Relaxed point defects in KYCd2S4 (R3m)

Each is one defect in a periodic cell, named by the atoms that it adds and removes. Nearby atoms may have rearranged, and its site needn't be the most stable one. Unless it was free, the lattice is the bulk crystal's, which may come from another functional.

P in place of one S atom (Cd14K7PS27Y7, charge +1), loosely relaxed in r2SCAN+rVV10:
56
Lattice="-10.1918 3.5305 0 -2.0384 10.5916 0 0 -4.7074 -14.0713" pbc="T T T"
K -0.01 -4.697 -14.054
K -8.106 2.362 -14.063
K -6.172 -1.123 -14.036
K -1.997 -1.148 -14.019
K -10.162 5.913 -14.05
K -6.091 5.874 -14.016
S -8.165 0.016 -11.907
S -4.054 0.026 -11.948
S -10.16 3.555 -11.91
S -6.094 3.573 -11.92
S -2.021 3.576 -11.908
S -8.153 7.101 -11.896
S -4.059 7.082 -11.893
Y -10.17 1.201 -10.452
Y -6.102 1.21 -10.519
Y -2.003 1.236 -10.497
Y -8.132 4.741 -10.462
Y -6.106 8.284 -10.496
Y -4.045 4.756 -10.448
Y -10.183 8.275 -10.417
S -2.033 -1.09 -9.055
S -8.124 2.381 -9.062
S -4.078 2.386 -9.133
S -10.161 5.91 -9.03
S -6.078 5.935 -9.002
S -2.035 5.926 -8.972
S -8.11 9.474 -9.043
Cd -4.373 1.71 -6.825
Cd -4.067 8.834 -6.725
Cd -8.318 2.342 -6.591
Cd -6.725 6.063 -6.639
Cd -1.842 5.682 -6.458
Cd -10.42 5.886 -6.521
Cd -8.148 9.534 -6.548
S -8.389 4.638 -5.583
S -2.055 8.07 -5.585
S -9.943 8.188 -5.554
S -6.15 8.248 -5.593
S -6.368 1.208 -5.509
P -2.416 2.027 -5.394
S -3.458 3.969 -5.436
Cd -8.187 4.725 -3.054
Cd -2.033 8.244 -3.056
Cd -6.074 1.209 -2.995
Cd -2.096 1.27 -3.024
Cd -4 4.628 -3.024
Cd -10.158 8.24 -3.05
Cd -6.101 8.262 -3.05
S -6.067 5.867 -2.218
S -4.066 9.471 -2.156
S -8.165 2.369 -2.095
S -2.004 5.897 -2.073
S -8.121 9.427 -2.065
S -10.18 5.907 -2.019
S -4.117 2.363 -1.875
K -4.067 7.095 -0.018

P in place of one S atom (Cd14K7PS27Y7, charge +3), loosely relaxed in r2SCAN+rVV10:
56
Lattice="-10.1918 3.5305 0 -2.0384 10.5916 0 0 -4.7074 -14.0713" pbc="T T T"
K -2.054 -1.203 -14.061
K -6.287 -1.157 -13.974
K -4.154 2.295 -14.01
K -8.181 2.358 -14.038
K -10.253 5.916 -14.023
K -2.166 5.892 -14.045
K -6.215 5.834 -13.926
S -8.248 -0.002 -11.909
S -4.116 -0.006 -11.929
S -10.23 3.528 -11.93
S -6.17 3.516 -11.887
S -2.094 3.541 -11.909
S -8.245 7.061 -11.878
S -4.124 7.051 -11.918
Y -10.258 1.184 -10.471
Y -6.183 1.159 -10.478
Y -2.073 1.185 -10.5
Y -4.121 4.708 -10.47
Y -6.181 8.237 -10.503
Y -8.212 4.701 -10.438
Y -10.269 8.247 -10.425
S -2.118 -1.135 -9.057
S -8.189 9.419 -9.052
S -8.215 2.33 -9.049
S -4.117 2.346 -9.045
S -10.274 5.876 -9.012
S -6.137 5.89 -9.022
S -2.143 5.903 -8.97
Cd -3.742 8.74 -6.802
Cd -4.29 2.594 -6.666
Cd -6.579 6.345 -6.669
Cd -8.073 2.252 -6.594
Cd -10.019 5.927 -6.576
Cd -11.658 9.252 -6.609
Cd -7.768 9.723 -6.637
S -8.028 4.615 -5.714
S -9.585 8.286 -5.67
S -5.864 8.416 -5.556
S -5.997 1.324 -5.47
S -12.003 11.545 -5.54
S -2.814 3.883 -5.109
P -1.591 2.136 -4.722
Cd -8.251 4.682 -3.239
Cd -10.203 8.547 -3.244
Cd -2.847 0.761 -3.084
Cd -6.251 8.141 -3.068
Cd -2.159 8.233 -3.052
Cd -6.317 1.233 -2.954
Cd -4.108 4.618 -2.916
S -10.605 5.961 -2.913
S -6.233 5.796 -2.193
S -8.345 2.441 -2.088
S -2.078 5.887 -2.077
S -8.188 9.433 -2.058
S -4.213 9.284 -2.019
S -4.298 2.328 -1.846

P in place of one S atom (Cd14K7PS27Y7, atomic moments summing to 0.6 μB), relaxed in r2SCAN+rVV10:
56
Lattice="-10.1918 3.5305 0 -2.0384 10.5916 0 0 -4.7074 -14.0713" pbc="T T T"
K -10.188 5.881 -14.056
K -6.133 -1.171 -14.04
K -2.04 -1.175 -14.032
K -4.078 2.33 -14.042
K -8.143 2.362 -14.043
K -6.119 5.876 -14.037
K -12.225 9.408 -14.039
S -8.155 0 -11.901
S -4.085 -0.01 -11.897
S -10.187 3.522 -11.902
S -6.111 3.516 -11.903
S -2.037 3.517 -11.907
S -8.155 7.054 -11.902
S -4.076 7.053 -11.902
Y -10.196 1.171 -10.424
Y -6.122 1.17 -10.423
Y -2.042 1.158 -10.437
Y -8.144 4.696 -10.441
Y -4.074 4.705 -10.441
Y -10.193 8.242 -10.442
Y -6.113 8.231 -10.426
S -10.189 5.884 -9.057
S -2.039 -1.195 -9.029
S -8.155 2.353 -9.015
S -4.077 2.356 -9.04
S -6.119 5.874 -9.025
S -2.041 5.871 -9.024
S -8.158 9.408 -9.018
Cd -10.27 5.937 -6.558
Cd -1.972 -1.143 -6.484
Cd -8.116 2.349 -6.49
Cd -3.976 2.439 -6.527
Cd -6.194 5.899 -6.509
Cd -2.059 5.866 -6.501
Cd -8.12 9.438 -6.492
S -6.018 1.218 -5.623
S -8.25 4.72 -5.618
S -4.134 4.764 -5.6
S -6.083 8.245 -5.621
S -1.986 8.208 -5.61
S -10.178 8.265 -5.611
P -2.043 1.147 -5.538
Cd -6.097 1.19 -3.093
Cd -2.049 1.179 -3.06
Cd -8.174 4.719 -3.088
Cd -4.082 4.694 -3.077
Cd -10.191 8.229 -3.085
Cd -6.091 8.248 -3.096
Cd -2.053 8.241 -3.09
S -8.153 2.354 -2.114
S -10.193 5.889 -2.053
S -6.127 5.885 -2.107
S -2.041 5.878 -2.099
S -8.147 9.417 -2.115
S -4.09 2.359 -2.037
S -4.074 9.398 -2.04

P in place of one S atom (Cd14K7PS27Y7, charge +2, atomic moments summing to 0.6 μB), loosely relaxed in r2SCAN+rVV10:
56
Lattice="-10.1918 3.5305 0 -2.0384 10.5916 0 0 -4.7074 -14.0713" pbc="T T T"
K -0.021 -4.691 -14.053
K -8.137 2.349 -14.063
K -2.004 -1.152 -14.012
K -6.198 -1.131 -14.011
K -10.179 5.907 -14.047
K -6.113 5.853 -13.997
S -8.162 0.02 -11.907
S -4.053 0.022 -11.944
S -10.145 3.548 -11.919
S -6.088 3.551 -11.914
S -2.021 3.57 -11.921
S -8.147 7.086 -11.899
S -4.056 7.083 -11.895
Y -10.162 1.208 -10.46
Y -6.1 1.191 -10.515
Y -1.986 1.217 -10.534
Y -8.111 4.727 -10.469
Y -4.045 4.753 -10.481
Y -6.109 8.278 -10.495
Y -10.174 8.272 -10.449
S -2.027 -1.091 -9.064
S -8.107 2.371 -9.053
S -4.031 2.382 -9.128
S -10.159 5.902 -9.069
S -6.062 5.92 -9.001
S -2.04 5.917 -9.005
S -8.118 9.464 -9.044
Cd -4.512 2.095 -6.819
Cd -4.01 8.723 -6.78
Cd -6.794 6.088 -6.666
Cd -8.274 2.312 -6.585
Cd -1.697 5.739 -6.55
Cd -10.392 5.892 -6.61
Cd -8.052 9.512 -6.561
S -8.42 4.614 -5.599
S -2.007 8.051 -5.573
S -9.893 8.164 -5.573
S -6.089 8.22 -5.594
S -6.286 1.181 -5.486
P -2.349 2.159 -5.299
S -3.331 4.023 -5.345
Cd -8.226 4.709 -3.068
Cd -10.18 8.253 -3.062
Cd -6.137 8.25 -3.051
Cd -2.055 8.237 -3.045
Cd -6.122 1.197 -2.948
Cd -2.168 1.217 -2.943
Cd -4.074 4.64 -2.914
S -6.136 5.866 -2.196
S -8.197 2.369 -2.089
S -10.238 5.9 -2.084
S -2.031 5.886 -2.087
S -8.149 9.413 -2.066
S -4.097 9.437 -2.143
S -4.158 2.352 -1.853
K -4.084 7.084 -0.001
